Relaxed structures from a DFT study of these cases:
- cleavage on the (101) plane of MgF2 (P42/mnm); rutile-type structure
- the (101) surface of MgF2 (P42/mnm); rutile-type structure, cut between atomic planes 1.00 Å apart, with F outermost on both sides

They can include metastable forms, forms that only their symmetry keeps from distorting, and reference structures, such as a clean host or a free molecule. Many lattices were held, and may come from another functional. Learned potentials proposed many of the starting structures, and made any amorphous part.

A slab (28 F and 14 Mg atoms), relaxed in r2SCAN with the first 10 atoms held:
42
Lattice="4.6101 0 0 0 5.5196 0 0 0 29.2" pbc="T T F"
F 3.214 1.678 12.855
F 3.702 4.438 12.855
F 0.909 0.436 13.854
F 1.397 3.196 13.854
Mg 2.305 1.602 14.622
Mg 0 4.362 14.622
F 3.214 0.009 15.39
F 3.702 2.769 15.39
F 1.397 1.527 16.39
F 0.909 4.286 16.39
F 1.376 2.686 6.294
F 0.93 5.445 6.294
Mg 2.172 1.154 7.064
Mg 0.134 3.914 7.064
F 3.704 2.275 7.726
F 3.212 5.035 7.726
F 1.401 1.021 8.85
F 0.905 3.781 8.85
Mg 4.587 2.178 9.55
Mg 2.329 4.938 9.55
F 3.713 0.577 10.314
F 3.203 3.336 10.314
F 0.891 2.119 11.327
F 1.415 4.879 11.327
Mg 0.006 0.513 12.089
Mg 2.3 3.273 12.089
Mg 4.605 2.691 17.156
Mg 2.311 5.451 17.156
F 3.72 1.086 17.918
F 3.196 3.846 17.918
F 0.898 2.628 18.931
F 1.408 5.388 18.931
Mg 0.024 1.027 19.695
Mg 2.282 3.786 19.695
F 3.21 2.183 20.394
F 3.706 4.943 20.394
F 0.907 0.929 21.519
F 1.399 3.689 21.519
Mg 2.439 2.05 22.181
Mg 4.477 4.81 22.181
F 3.235 0.519 22.951
F 3.681 3.279 22.951
